Relaxed structures: amorphous SiO2/HfO2 with an oxide layer of 50% Ba and 50% Ge

Each slab has the added oxide between SiO2 below and HfO2 above. Learned potentials melted, quenched and relaxed it. DFT then relaxed only its middle, for up to 12 steps.

A slab (Ba4Ge4Hf24O108Si24), relaxed in r2SCAN:
164
Lattice="10.5 0 0 0 10.5 0 0 0 30" pbc="T T F"
O 2.996 5.014 5.411
O 5.366 3.873 5.812
O 5.246 6.572 5.752
Si 4.455 5.193 6.114
O 7.318 8.254 6.347
O 0.257 4.085 6.376
Si 1.819 4.564 6.479
O 7.016 1.911 6.551
O 10.146 8.079 6.701
Si 5.887 7.631 6.837
O 3.101 0.407 6.933
O 2.465 3.141 7
Si 5.922 2.995 7.072
O 1.563 6.036 7.142
O 4.772 8.794 7.09
Si 8.675 8.676 7.185
O 8.685 10.321 7.233
O 2.119 8.527 7.519
Si 8.118 1.306 7.585
Si 0.922 7.451 7.581
Si 3.167 1.871 7.68
O 9.255 2.443 7.696
Si 3.418 9.474 7.666
O 4.739 2.2 7.829
Si 10.026 3.853 7.829
O 4.248 5.209 7.772
O 6.521 4.073 8.163
O 9.201 5.213 8.23
O 6.17 6.789 8.21
O 8.483 7.932 8.61
Si 5.619 5.339 8.682
O 7.323 1.287 9
O 0.644 3.569 8.983
O 2.486 1.594 9.136
Si 9.276 6.598 9.129
O 0.328 7.123 9.075
O 3.622 9.763 9.268
Si 1.44 2.579 10.002
O 1.208 9.834 10.232
O 8.978 10.23 10.235
O 5.39 5.421 10.28
Si 7.606 0.59 10.447
O 8.827 6.093 10.547
O 0.229 1.655 10.626
Si 2.78 9.791 10.648
Si 10.429 0.086 10.871
O 6.244 10.322 10.878
O 1.978 3.425 11.221
O 3.594 0.447 11.45
Ba 2.744 5.794 11.44
O 7.957 1.609 11.693
O 6.806 3.745 11.695
O 2.838 8.558 11.736
Si 5.996 5.14 11.84
Si 5.098 0.126 12.016
Si 8.681 6.462 12.133
O 9.051 8.042 12.202
O 7.06 6.253 12.351
O 10.382 10.331 12.454
Si 6.84 2.416 12.589
O 5.504 1.534 12.7
O 4.736 4.953 12.761
O 9.669 5.532 12.968
O 4.968 9.322 12.972
Ba 10.343 3.041 13.108
Si 3.509 8.603 13.327
Si 9.429 9.235 13.255
O 8.051 10.091 13.546
O 3.348 7.073 13.738
O 7.25 2.799 14.125
O 2.829 9.536 14.45
O 10.075 8.726 14.568
O 1.47 3.995 14.944
Ba 0.817 6.724 14.923
Ge 7.446 9.804 15.161
O 6.32 0.638 15.342
Ba 4.264 5.015 15.333
O 6.97 8.2 15.428
Si 6.809 2.159 15.61
O 0.053 1.65 15.798
O 2.953 1.775 15.762
Ge 1.515 2.697 16.084
Hf 3.091 10.357 16.266
O 5.653 2.894 16.447
O 8.679 10.191 16.377
O 8.167 2.253 16.49
O 9.429 6.19 16.555
Si 9.313 1.126 16.726
Hf 7.596 6.982 16.897
O 6.069 5.807 16.952
O 4.717 9.604 17.019
O 1.462 9.923 17.226
O 1.522 6.918 17.402
O 1.474 3.094 17.762
O 9.646 0.977 18.346
Hf 10.271 6.157 18.39
O 3.877 1.028 18.542
Hf 5.232 2.608 18.453
O 4.141 4.358 18.476
O 6.684 8.033 18.494
O 4.202 7.466 18.633
O 9.58 8.105 18.631
O 8.07 6.038 18.684
O 6.542 0.999 18.866
O 9.79 4.234 18.852
Ge 2.511 7.195 18.855
Hf 0.482 9.618 18.918
Hf 5.374 9.659 18.886
Hf 5.617 5.924 19.059
Hf 0.328 2.561 19.307
O 6.541 3.869 19.375
O 1.69 5.77 19.576
O 1.805 8.501 19.737
O 1.479 0.74 19.813
Hf 8.079 0.677 20.245
Hf 2.991 4.387 20.23
Hf 8.24 4.582 20.21
Hf 8.079 7.779 20.168
Ge 3.182 0.933 20.308
O 6.944 9.544 20.432
O 4.154 2.508 20.554
O 9.092 2.547 20.587
O 9.543 6.233 20.644
O 9.533 9.826 20.558
O 4.199 9.977 20.558
O 1.502 3.145 20.655
O 4.299 5.844 20.657
O 6.845 6.236 20.69
O 3.034 0.939 22.318
O 8.285 0.939 22.307
O 3.035 4.417 22.316
O 8.286 4.416 22.308
O 3.048 7.927 22.313
O 8.299 7.927 22.303
O 0.315 0.929 22.513
O 5.563 0.929 22.512
O 0.315 4.422 22.514
O 5.564 4.422 22.512
O 0.326 7.926 22.504
O 5.574 7.926 22.5
Hf 4.447 2.676 22.804
Hf 9.699 2.675 22.797
Hf 4.459 6.175 22.794
Hf 9.711 6.174 22.79
Hf 4.458 9.677 22.796
Hf 9.711 9.676 22.788
Hf 1.789 0.927 23.904
Hf 7.042 0.928 23.896
Hf 1.79 4.422 23.903
Hf 7.042 4.422 23.896
Hf 1.797 7.924 23.897
Hf 7.048 7.925 23.888
O 0.641 2.675 24.326
O 3.085 2.678 24.285
O 5.894 2.677 24.325
O 8.335 2.677 24.276
O 0.652 6.178 24.321
O 3.093 6.175 24.267
O 5.903 6.18 24.317
O 8.343 6.174 24.259
O 0.651 9.672 24.32
O 3.093 9.678 24.268
O 5.904 9.673 24.318
O 8.344 9.679 24.257

A slab (Ba4Ge4Hf24O108Si24), relaxed in r2SCAN:
164
Lattice="10.5 0 0 0 10.5 0 0 0 29" pbc="T T F"
O 10.183 8.895 5.017
O 0.717 1.18 5.24
O 9.416 6.224 5.288
O 10.373 3.712 5.366
O 7.665 4.291 5.638
O 4.187 0.811 5.735
Si 0.645 10.102 5.712
O 5.076 3.48 5.78
Si 9.2 7.764 5.783
O 7.568 8.087 5.837
O 2.51 2.918 5.917
Si 9.216 4.729 5.942
O 2.205 9.547 5.868
Si 0.905 2.618 6.043
O 4.89 8.663 6.19
Si 3.995 2.358 6.309
O 5.842 6.102 6.347
Si 6.223 4.49 6.386
Si 3.746 9.859 6.409
Si 6.169 7.696 6.646
O 2.344 5.975 6.958
O 10.27 10.38 7.046
O 9.73 7.758 7.318
O 9.373 4.705 7.572
O 0.59 2.769 7.663
O 4.166 2.169 7.929
O 6.368 3.982 7.914
O 3.679 10.112 8.029
Si 9.988 9.17 8.059
O 6.127 0.39 8.211
O 6.428 7.874 8.269
Si 2.481 5.645 8.438
Si 10.389 3.931 8.585
Si 4.596 0.791 8.692
O 0.977 9.071 8.68
O 8.571 9.499 8.736
O 3.848 4.825 8.992
Si 7.488 0.15 9.079
O 8.401 1.493 9.062
Si 5.418 4.438 9.18
O 1.162 4.83 9.163
O 2.508 6.973 9.545
Si 6.739 7.186 9.716
O 6.19 5.697 9.798
Si 1.585 8.249 9.896
O 9.702 3.465 9.977
O 8.307 7.119 10.163
O 4.211 0.737 10.268
Si 9.238 1.983 10.331
O 5.55 3.303 10.353
O 7.032 10.465 10.637
O 0.043 1.065 10.76
O 0.353 7.725 10.807
O 5.865 8.028 10.783
O 2.41 9.289 10.828
Si 9.413 7.145 11.363
Si 3.502 10.304 11.382
O 8.304 1.96 11.685
Ba 1.972 5.57 11.806
Si 7.119 0.835 11.986
Si 5.481 3.254 11.977
O 9.812 5.79 12.076
Si 5.162 8.014 12.24
O 3.837 3.352 12.346
O 4.52 9.537 12.339
O 2.586 0.864 12.356
Ge 0.55 1.178 12.432
O 5.817 1.687 12.379
O 8.899 8.312 12.391
O 4.17 6.834 12.582
O 1.249 2.869 12.655
O 6.339 4.232 12.854
Si 2.772 2.4 13.069
O 7.504 10.404 13.245
O 6.412 8.03 13.348
Si 7.842 8.806 13.48
Ba 8.892 3.962 13.593
O 10.245 0.673 13.775
O 2.881 2.358 14.646
Ba 5.599 5.892 14.824
O 8.27 5.885 14.94
O 8.433 8.701 14.984
O 0.765 6.807 15.312
O 4.859 0.552 15.418
O 3.75 7.928 15.469
Ge 4.048 2.012 15.936
Hf 9.281 7.135 15.938
Ba 8.018 0.71 15.998
O 8.427 3.227 16.149
Ge 2.127 7.56 16.081
O 4.882 3.474 16.278
O 1.808 9.307 16.341
Hf 4.084 9.617 16.631
O 3.224 1.2 17.29
O 5.866 9.19 17.304
O 2.536 4.311 17.539
O 5.389 6.148 17.46
O 8.117 6.403 17.559
O 10.079 8.097 17.636
Hf 8.34 4.334 17.687
O 2.53 7.002 17.717
O 10.043 0.418 17.834
O 10.244 5.163 17.961
O 6.52 1.075 18.081
Hf 4.459 4.506 18.072
Hf 0.939 9.507 18.182
O 6.491 4.158 18.604
Ge 1.216 4.43 18.628
O 3.085 9.551 18.59
O 8.565 2.913 19.144
O 1.055 2.784 19.197
Hf 6.466 6.564 19.169
Hf 6.466 9.673 19.151
O 4.438 2.804 19.314
Hf 9.708 6.971 19.328
Hf 3.141 1.215 19.36
O 7.85 8.177 19.396
Hf 9.92 1.509 19.464
Hf 6.511 2.292 19.538
Hf 3.095 7.534 19.552
O 5.11 8.139 19.599
O 1.036 8.166 19.71
O 1.238 0.373 19.878
O 1.306 5.618 19.918
O 4.507 5.674 19.851
O 4.881 0.361 19.98
O 8.097 0.43 19.98
O 8.252 5.628 19.953
O 2.959 1.574 21.559
O 6.458 1.571 21.56
O 9.965 1.576 21.561
O 2.958 6.823 21.558
O 6.462 6.82 21.555
O 9.969 6.825 21.558
O 2.956 4.296 21.756
O 6.458 4.293 21.752
O 9.959 4.296 21.752
O 2.96 9.546 21.759
O 6.459 9.543 21.753
O 9.961 9.546 21.758
Hf 1.21 0.161 22.045
Hf 4.708 0.16 22.044
Hf 8.209 0.158 22.045
Hf 1.208 5.413 22.042
Hf 4.706 5.408 22.038
Hf 8.207 5.408 22.04
Hf 2.955 2.823 23.145
Hf 6.456 2.822 23.144
Hf 9.959 2.825 23.145
Hf 2.959 8.072 23.144
Hf 6.459 8.07 23.142
Hf 9.962 8.074 23.146
O 1.209 1.531 23.517
O 4.707 1.526 23.517
O 8.205 1.527 23.516
O 1.209 6.779 23.518
O 4.71 6.775 23.511
O 8.21 6.777 23.511
O 1.205 3.973 23.571
O 4.707 3.968 23.566
O 8.207 3.969 23.567
O 1.211 9.222 23.575
O 4.711 9.216 23.569
O 8.207 9.218 23.57

A slab (Ba4Ge4Hf24O108Si24), relaxed in r2SCAN:
164
Lattice="10.5 0 0 0 10.5 0 0 0 29" pbc="T T F"
O 1.71 0.561 5.02
O 2.025 3.406 5.147
O 2.77 6.049 5.41
O 9.518 6.581 5.4
O 8.828 3.955 5.459
O 4.935 7.755 5.523
O 2.35 8.626 5.528
O 10.242 9.147 5.494
Si 1.447 2 5.741
O 10.325 1.927 5.864
Si 1.227 9.735 5.863
O 7.623 1.511 5.968
Si 3.375 7.465 5.978
Si 2.111 4.739 6.124
O 7.717 8.217 6.074
Si 8.882 2.516 6.236
Si 9.522 5.212 6.242
Si 9.323 7.994 6.182
Si 6.15 8.318 6.494
O 0.576 4.932 6.622
O 5.924 9.937 6.587
Si 6.875 0.625 7.135
O 2.175 1.933 7.198
O 3.033 4.495 7.419
O 1.116 10.161 7.453
O 8.635 5.38 7.61
O 3.365 7.484 7.604
O 9.944 7.774 7.688
O 8.842 2.826 7.833
O 5.944 7.46 7.874
O 8.086 10.448 7.98
O 5.98 1.523 8.127
Si 1.67 0.915 8.35
Si 8.258 4.146 8.585
Si 4.543 7.228 8.693
O 6.67 3.954 8.808
Si 3.383 4.442 8.974
O 2.866 0.14 9.152
Si 5.773 2.641 9.223
O 4.267 3.14 9.237
Si 0.019 8.112 9.186
O 4.301 5.754 9.346
O 0.84 1.824 9.403
O 1.605 8.306 9.479
Si 8.363 10.115 9.545
O 9.851 9.506 9.65
O 4.234 8.374 9.806
O 2.099 4.149 9.91
O 7.288 8.999 10.034
Si 2.85 9.229 9.978
O 8.803 4.571 10.064
O 10.124 6.856 10.117
O 8.292 0.931 10.491
Si 1.449 2.803 10.573
O 5.991 2.061 10.7
Si 9.066 5.96 10.925
O 7.669 6.699 11.236
O 2.452 1.874 11.464
O 2.727 9.674 11.539
Si 7.122 1.255 11.61
O 0.343 3.339 11.589
Ge 7.23 8.587 11.767
O 0.392 0.288 12.011
Ba 5.922 4.813 11.969
Si 2.01 0.489 12.21
O 6.661 10.32 12.206
O 9.739 5.511 12.383
O 8.859 8.6 12.501
O 3.776 5.677 12.599
O 7.457 2.385 12.683
Si 0.124 4.225 12.912
O 6.097 7.794 12.907
Ge 9.949 9.826 13.119
O 2.334 0.493 13.777
O 1.443 4.65 13.766
O 8.945 0.434 14.026
O 9.86 3.35 14.023
Ge 2.941 5.663 14.054
O 7.104 4.7 14.181
O 0.425 8.861 14.15
Si 5.674 8.272 14.418
Hf 7.945 3.05 14.577
O 4.391 9.198 14.617
Ba 8.664 6.73 14.82
O 2.399 7.135 14.788
Hf 2.356 9.129 14.757
O 6.978 9.156 14.928
Si 7.892 10.495 15.202
O 7.027 1.339 15.414
O 3.717 4.762 15.41
O 5.633 6.971 15.399
Ba 1.633 2.696 15.75
O 8.54 4.003 16.338
O 8.791 9.952 16.422
O 2.235 10.062 16.431
Hf 4.864 5.708 16.823
Ba 5.047 10.41 17.175
O 9.839 6.649 17.631
O 3.777 7.071 17.577
O 6.86 6.001 17.817
O 0.021 1.372 17.923
O 3.121 1.708 17.894
Hf 8.719 4.979 17.971
O 7.197 0.889 18.142
O 0.348 4.219 18.098
O 3.325 4.532 18.11
Hf 1.764 0.113 18.321
Hf 8.957 10.421 18.334
O 0.266 9.3 18.667
O 5.543 3.45 18.79
Ge 1.796 4.94 18.823
O 5.568 8.617 19.009
O 8.404 8.672 19.243
O 3.065 9.466 19.163
O 8.61 3.497 19.327
Hf 10.169 7.552 19.345
Hf 6.924 2.233 19.53
Hf 3.755 2.705 19.469
Hf 6.892 7.262 19.499
Hf 3.817 7.726 19.454
Hf 0.011 2.555 19.587
O 1.664 6.509 19.672
O 5.147 1.258 20.043
O 8.709 6.189 19.982
O 8.9 1.098 20.058
O 1.575 1.166 20.057
O 1.843 3.681 20.053
O 5.199 6.279 20.082
O 10.468 7.532 21.649
O 3.469 2.282 21.658
O 6.969 2.29 21.664
O 10.463 2.286 21.652
O 3.478 7.531 21.654
O 6.984 7.538 21.657
O 10.473 5.004 21.85
O 3.476 10.255 21.846
O 10.471 10.259 21.843
O 3.474 5.003 21.854
O 6.973 5.01 21.86
O 6.974 10.259 21.853
Hf 1.722 0.871 22.131
Hf 5.224 0.874 22.144
Hf 8.722 0.878 22.138
Hf 1.723 6.117 22.136
Hf 5.224 6.122 22.143
Hf 8.726 6.125 22.139
Hf 3.47 3.533 23.246
Hf 10.47 3.534 23.242
Hf 3.476 8.785 23.236
Hf 6.979 8.787 23.242
Hf 10.474 8.786 23.232
Hf 6.971 3.539 23.25
O 1.715 2.237 23.607
O 5.217 2.24 23.62
O 8.722 2.244 23.616
O 1.724 7.489 23.602
O 5.229 7.49 23.613
O 8.734 7.494 23.614
O 1.721 4.68 23.67
O 5.218 4.683 23.674
O 8.723 4.688 23.671
O 1.725 9.931 23.657
O 5.224 9.931 23.666
O 8.727 9.937 23.664

A slab (Ba4Ge4Hf24O108Si24), relaxed in r2SCAN:
164
Lattice="10.5 0 0 0 10.5 0 0 0 30" pbc="T T F"
O 8.546 9.016 5.435
O 9.991 1.163 5.632
O 8.214 6.169 5.665
O 1.482 3.083 6.061
O 9.409 3.753 6.078
Si 7.879 7.685 6.199
Si 9.007 10.452 6.187
O 6.736 4.058 6.261
O 2.165 5.665 6.344
O 7.59 0.715 6.404
Si 10.462 2.546 6.421
O 6.249 7.796 6.354
Si 8.198 4.75 6.508
O 3.49 7.952 6.648
O 4.088 3.887 6.681
Si 2.477 4.132 6.829
O 5.176 10.099 6.87
Si 4.969 8.501 7.092
Si 2.273 7.023 7.242
Si 5.566 3.624 7.31
O 0.841 7.789 7.291
Si 6.334 0.602 7.422
O 9.816 9.944 7.512
O 5.664 2.043 7.622
O 8.616 7.689 7.637
O 10.492 2.224 8.004
Si 10.016 8.405 8.013
O 8.33 4.993 8.125
O 2.137 4.033 8.414
O 5.89 4.426 8.708
O 4.992 8.235 8.681
O 6.987 0.029 8.787
O 2.608 6.528 8.767
Si 7.31 4.896 9.389
O 2.745 9.234 9.44
Si 10.324 1.62 9.494
O 0.046 8.564 9.506
Si 2.357 5.14 9.563
O 1.022 0.567 9.698
O 8.964 0.942 10.043
Si 4.083 8.507 10.033
Si 1.268 9.514 10.011
O 7.481 6.363 10.196
Si 7.582 0.094 10.261
O 0.958 5.321 10.373
O 7.708 3.796 10.521
O 0.147 2.793 10.557
O 3.447 4.559 10.63
O 7.877 9.06 10.708
O 5.109 9.258 11.005
O 3.43 7.424 11.095
O 6.506 0.855 11.211
Si 8.018 7.534 11.255
Si 0.443 4.157 11.357
O 1.124 9.296 11.595
O 3.681 0.8 11.724
O 9.584 7.414 11.692
Si 5.103 0.149 11.868
Si 8.215 3.747 12.084
Si 3.213 4.306 12.233
O 9.633 4.552 12.165
O 1.655 3.773 12.38
Si 0.184 8.274 12.535
Si 2.947 7.206 12.636
O 8.307 2.288 12.725
O 7.214 7.385 12.666
Ba 1.475 1.052 12.872
O 1.356 7.208 12.904
O 4.112 3.253 13.028
O 3.351 5.697 12.984
O 7.248 4.561 13.087
O 5.668 0.042 13.409
O 3.704 8.161 13.734
O 10.175 9.215 13.69
Ge 7.17 6.116 13.874
Hf 6.863 1.526 13.95
O 5.515 5.969 14.319
Si 3.977 2.777 14.609
O 3.081 1.474 14.766
Ge 4.617 7.284 14.992
O 5.526 2.562 15.068
O 8.221 6.369 15.26
O 7.809 0.987 15.45
O 3.274 4.003 15.438
Ba 9.043 9.308 15.935
O 5.63 8.135 16.117
O 3.456 6.65 16.161
Ba 3.324 10.054 16.383
Ge 2.242 4.215 16.806
O 0.931 5.311 16.971
O 6.179 5.275 17.142
O 0.789 9.67 17.051
Hf 7.992 6.072 17.262
O 1.727 2.632 17.37
Ba 6.605 2.459 17.586
Hf 4.715 6.409 17.703
O 8.422 4.416 18.236
O 3.286 4.773 18.196
O 9.633 7.006 18.212
O 5.025 0.468 18.387
O 4.43 8.265 18.445
O 7.707 0.168 18.462
O 7.193 7.604 18.472
O 2.395 0.696 18.793
Hf 0.851 5.979 18.902
O 1.888 7.718 18.853
Hf 1.014 9.641 18.941
Hf 6.122 9.381 18.969
Ge 1.249 2.321 19.051
O 10.464 1.131 19.312
O 0.355 3.865 19.432
O 4.747 6.075 19.824
O 4.869 2.673 20.003
O 9.869 9.22 19.994
Hf 8.718 0.501 20.109
Hf 3.913 0.841 20.098
Hf 8.661 7.521 20.08
Hf 3.814 4.34 20.217
Hf 8.914 4.277 20.179
Hf 3.463 7.821 20.208
O 8.004 2.423 20.484
O 2.347 2.557 20.498
O 10.061 6.045 20.458
O 4.847 9.516 20.544
O 7.576 5.825 20.64
O 2.302 5.871 20.609
O 7.45 9.33 20.639
O 2.28 9.458 20.681
O 3.484 0.673 22.276
O 8.736 0.675 22.285
O 3.482 4.177 22.278
O 8.733 4.178 22.285
O 3.484 7.675 22.276
O 8.735 7.674 22.284
O 0.956 0.68 22.476
O 6.208 0.682 22.476
O 0.955 4.18 22.473
O 6.207 4.181 22.476
O 0.957 7.679 22.475
O 6.209 7.681 22.478
Hf 2.07 2.431 22.761
Hf 7.322 2.431 22.768
Hf 2.071 5.93 22.761
Hf 7.323 5.931 22.77
Hf 2.072 9.43 22.762
Hf 7.324 9.431 22.769
Hf 4.735 0.679 23.861
Hf 9.988 0.679 23.868
Hf 4.735 4.179 23.862
Hf 9.988 4.179 23.867
Hf 4.735 7.68 23.863
Hf 9.988 7.679 23.867
O 3.441 2.428 24.232
O 8.692 2.431 24.241
O 3.442 5.931 24.233
O 8.693 5.931 24.243
O 3.442 9.428 24.234
O 8.694 9.427 24.242
O 0.633 2.431 24.289
O 5.881 2.43 24.289
O 0.635 5.929 24.288
O 5.882 5.929 24.29
O 0.634 9.431 24.288
O 5.882 9.432 24.289

A slab (Ba4Ge4Hf24O108Si24), relaxed in r2SCAN:
164
Lattice="10.5 0 0 0 10.5 0 0 0 29" pbc="T T F"
O 1.194 2.421 5.158
O 9.444 0.815 5.517
O 1.853 4.984 5.54
O 3.773 2.955 5.583
O 1.628 7.661 5.636
O 5.391 8.342 5.792
O 7.312 9.922 5.816
O 5.031 0.62 5.932
Si 2.246 3.444 5.875
O 3.962 6.274 5.862
O 1.341 10.381 5.936
Si 0.433 1.247 5.979
O 9.752 8.802 6.106
Si 2.404 6.354 6.23
O 6.418 5.698 6.363
Si 0.856 8.887 6.374
Si 5.823 9.786 6.405
Si 8.786 10.09 6.369
Si 4.861 2.137 6.49
O 6.269 3.005 6.502
Si 5.295 6.881 6.505
Si 6.443 4.4 7.355
O 0.125 1.775 7.483
O 2.088 3.343 7.474
O 2.34 6.485 7.86
O 4.353 1.982 8.041
O 1.108 8.76 7.971
O 5.719 9.681 8.034
O 8.699 10.322 7.984
O 5.27 7.155 8.107
O 5.158 4.375 8.35
O 7.704 4.504 8.386
Si 0.986 2.712 8.463
Si 1.553 7.498 8.873
Si 5.941 8.342 8.963
Si 4.194 3.283 9.061
O 0.121 3.906 9.11
O 0.143 6.717 9.142
O 7.53 8.379 9.31
Si 8.45 9.732 9.467
O 1.538 1.72 9.644
O 2.908 4.101 9.707
Si 10.445 5.307 9.89
Si 7.627 4.383 10.125
O 2.522 8.017 10.063
O 3.888 10.385 10.125
O 9.846 9.389 10.206
O 5.168 8.196 10.327
O 7.71 0.345 10.382
O 4.656 2.534 10.405
O 8.997 5.166 10.544
Si 3.756 8.862 10.69
O 7.565 2.861 10.771
O 6.489 5.206 10.96
O 1.106 5.505 11.029
Si 4.332 1.121 11.095
Si 2.275 4.384 11.193
Si 1.484 1.66 11.275
Si 7.279 1.411 11.529
O 1.347 3.177 11.776
Si 10.238 9.693 11.767
O 0.266 0.784 11.851
O 5.723 0.961 11.895
O 2.926 1.22 11.96
O 3.397 4.845 12.184
O 0.939 8.838 12.324
O 3.971 8.943 12.29
Si 6.539 5.575 12.595
O 8.859 9.41 12.602
O 5.85 7.054 12.769
O 7.992 1.331 13.015
O 8.001 5.462 13.188
Ba 10.263 6.686 13.251
Si 5.218 8.431 13.261
O 5.647 4.519 13.519
O 6.418 9.453 13.784
Ge 3.926 4.777 13.863
Ge 8.115 10.255 14.052
Ba 1.909 10.199 14.333
O 3.601 6.374 14.377
O 4.334 8.694 14.602
O 3.162 3.575 14.818
Ba 8.238 3.636 15.017
O 0.098 4.935 14.99
O 9.644 9.834 15.017
O 1.058 7.853 15.384
O 7.266 0.383 15.586
O 4.205 1.205 15.676
Hf 5.274 10.12 15.777
Hf 3.508 7.402 16.097
O 8.594 7.614 16.24
Ge 10.119 8.469 16.184
Ge 0.965 5.184 16.453
Hf 3.005 2.62 16.598
O 3.196 9.401 16.568
O 2.62 5.756 16.839
O 9.293 1.709 16.897
O 5.296 7.413 16.864
O 7.035 5.199 17.002
O 1.163 3.529 17.074
O 1.721 1.194 17.313
O 0.093 6.172 17.581
O 0.333 9.227 17.647
O 5.926 9.947 17.629
Hf 7.8 0.554 17.748
Hf 7.211 7.209 17.741
O 6.724 2.263 18.065
O 4.005 3.183 18.147
Hf 0.079 2.084 18.348
Hf 2.301 9.967 18.336
O 8.229 9.005 18.438
Hf 7.462 4.189 18.586
O 9.378 3.706 18.753
O 3.361 8.372 19.026
O 3.814 0.539 19.142
O 8.228 6.044 19.129
O 9.148 0.772 19.216
Hf 5.135 2.096 19.436
Ba 3.58 5.637 19.361
Hf 5.102 9.27 19.445
Hf 10.247 5.611 19.453
Hf 9.9 9.32 19.518
O 6.123 7.588 19.637
O 0.987 0.238 19.763
O 6.007 3.968 19.942
O 1.131 4.23 19.911
O 0.481 7.54 19.933
O 6.276 0.469 19.969
O 4.895 2.266 21.578
O 10.145 2.267 21.577
O 4.894 5.769 21.577
O 10.144 5.769 21.576
O 4.893 9.267 21.576
O 10.144 9.27 21.575
O 2.173 2.26 21.773
O 7.422 2.262 21.774
O 2.172 5.759 21.772
O 7.423 5.76 21.775
O 2.172 9.26 21.772
O 7.422 9.26 21.772
Hf 1.059 0.51 22.061
Hf 6.309 0.51 22.06
Hf 1.06 4.01 22.061
Hf 6.31 4.012 22.062
Hf 1.06 7.511 22.059
Hf 6.31 7.51 22.061
Hf 3.645 2.259 23.163
Hf 8.896 2.261 23.162
Hf 3.645 5.76 23.162
Hf 8.896 5.76 23.161
Hf 3.646 9.259 23.161
Hf 8.895 9.26 23.161
O 4.941 0.512 23.533
O 10.191 0.515 23.534
O 4.94 4.014 23.534
O 10.191 4.016 23.531
O 4.941 7.515 23.534
O 10.191 7.515 23.532
O 2.5 0.509 23.587
O 7.75 0.51 23.585
O 2.499 4.009 23.587
O 7.75 4.01 23.589
O 2.5 7.509 23.585
O 7.751 7.51 23.586

A slab (Ba4Ge4Hf24O108Si24), relaxed in r2SCAN:
164
Lattice="10.5 0 0 0 10.5 0 0 0 29" pbc="T T F"
O 4.05 3.231 5.049
O 6.595 4.036 5.121
O 1.349 4.02 5.301
O 7.47 6.649 5.312
O 6.12 1.372 5.458
O 3.249 5.728 5.532
O 5.039 7.69 5.467
Si 5.555 2.891 5.633
O 9.084 4.483 5.72
O 6.96 9.418 5.668
Si 2.902 4.169 5.781
Si 7.578 5.099 5.886
Si 6.583 7.89 5.948
O 8.576 0.774 6.14
Si 0.034 3.964 6.286
Si 3.808 7.034 6.296
Si 7.029 0.372 6.394
O 2.605 8.134 6.405
O 0.534 10.145 6.638
O 0.008 2.388 6.673
Si 9.966 0.881 6.95
O 5.448 2.96 7.24
Si 1.488 8.949 7.291
O 2.979 3.756 7.373
O 6.995 5.216 7.421
O 0.316 5.029 7.477
O 6.71 7.757 7.572
O 4.504 6.445 7.67
O 0.514 7.755 7.847
O 6.599 0.377 8.019
Si 6.077 6.374 8.139
Si 4.164 3.02 8.197
O 2.411 9.719 8.377
O 9.461 0.794 8.48
Si 0.559 6.25 8.488
O 3.743 1.508 8.605
O 2.046 5.957 9.153
Si 2.717 0.526 9.352
O 4.503 3.863 9.466
Si 6.354 10.489 9.551
O 6.071 6.005 9.722
O 5.397 9.214 9.743
O 10.062 6.373 9.773
O 1.548 1.548 9.87
Si 8.891 0.835 9.982
O 7.822 10.132 10.177
O 5.789 1.303 10.326
O 8.157 2.243 10.343
O 3.289 7.818 10.413
Si 5.246 4.815 10.495
Si 2.722 6.33 10.592
O 3.276 10.353 10.716
Si 4.226 9.036 10.853
O 10.053 0.623 11.117
Si 6.75 2.283 11.223
O 3.959 5.479 11.237
Si 0.798 1.76 11.303
O 6.215 3.83 11.337
Si 10.407 6.628 11.352
O 0.296 3.267 11.542
O 1.494 6.277 11.65
O 10.223 8.134 11.923
O 9.579 5.532 12.206
O 4.873 8.874 12.325
O 1.463 1.091 12.581
O 6.855 1.536 12.637
Si 9.994 4.05 12.769
Hf 0.663 9.77 12.796
O 8.719 3.214 13.186
O 2.327 8.891 13.37
Ge 3.948 9.532 13.739
O 4.127 0.674 13.875
O 0.503 4.32 14.007
Ge 7.531 2.267 14.133
Ba 7.509 8.857 14.163
O 10.193 9.814 14.421
Ba 0.977 6.855 14.698
O 6.434 3.282 14.93
O 8.05 0.865 15.034
O 4.894 8.732 15.055
O 8.88 6.748 15.247
O 10.098 2.535 15.583
Si 0.549 3.829 15.615
Ba 4.096 2.23 15.738
O 2.127 3.791 15.987
Hf 9.962 0.619 16.091
O 2.589 7.886 16.281
O 1.341 0.677 16.632
O 0.185 5.045 16.637
Si 9.061 7.416 16.692
Ge 4.206 8.343 16.661
O 7.873 8.553 16.7
O 0.04 8.026 16.906
Ba 6.986 4.655 17.043
O 5.289 7.188 17.439
O 5.658 2.5 17.84
O 9.04 0.198 17.856
O 3.644 9.563 17.861
Hf 1.759 4.459 18.089
O 8.564 6.609 18.102
O 0.524 2.833 18.168
O 3.071 2.856 18.205
O 8.309 2.859 18.163
O 2.66 6.273 18.235
Hf 1.67 8.105 18.247
O 6.204 9.932 18.268
Hf 7.094 1.27 18.516
Hf 6.955 8.122 18.53
Hf 1.693 1.244 18.57
O 1.052 9.846 18.897
O 5.422 4.84 19.271
O 0.275 4.889 19.506
Hf 4.542 3.006 19.58
Hf 9.611 3.03 19.617
Hf 4.171 6.364 19.647
O 0.113 7.635 19.576
Hf 4.574 9.938 19.72
Hf 9.737 10.015 19.708
Ge 9.6 6.198 19.806
O 5.482 8.03 19.914
O 3.126 1.017 20.032
O 5.644 1.235 20.004
O 0.262 1.314 20.044
O 2.949 8.196 20.044
O 8.207 8.496 20.041
O 3.014 4.606 20.118
O 8.384 4.862 20.125
O 8.291 1.151 20.153
O 9.429 6.447 21.748
O 4.181 2.948 21.759
O 9.431 2.949 21.754
O 4.179 6.446 21.753
O 4.184 9.952 21.759
O 9.433 9.952 21.752
O 1.648 6.449 21.942
O 6.899 6.448 21.942
O 6.901 9.947 21.949
O 1.651 2.949 21.953
O 6.9 2.946 21.952
O 1.654 9.951 21.953
Hf 2.768 1.201 22.244
Hf 8.017 1.198 22.236
Hf 2.765 4.7 22.237
Hf 8.015 4.698 22.231
Hf 2.765 8.198 22.235
Hf 8.015 8.197 22.229
Hf 0.176 2.949 23.342
Hf 5.429 2.947 23.345
Hf 0.176 6.448 23.334
Hf 5.428 6.446 23.337
Hf 0.179 9.947 23.34
Hf 5.43 9.945 23.344
O 4.131 1.201 23.723
O 9.38 1.2 23.714
O 4.129 4.701 23.715
O 9.378 4.704 23.71
O 4.131 8.197 23.709
O 9.38 8.199 23.704
O 1.322 1.199 23.767
O 6.574 1.195 23.763
O 1.321 4.701 23.761
O 6.573 4.699 23.759
O 1.323 8.195 23.759
O 6.574 8.194 23.759
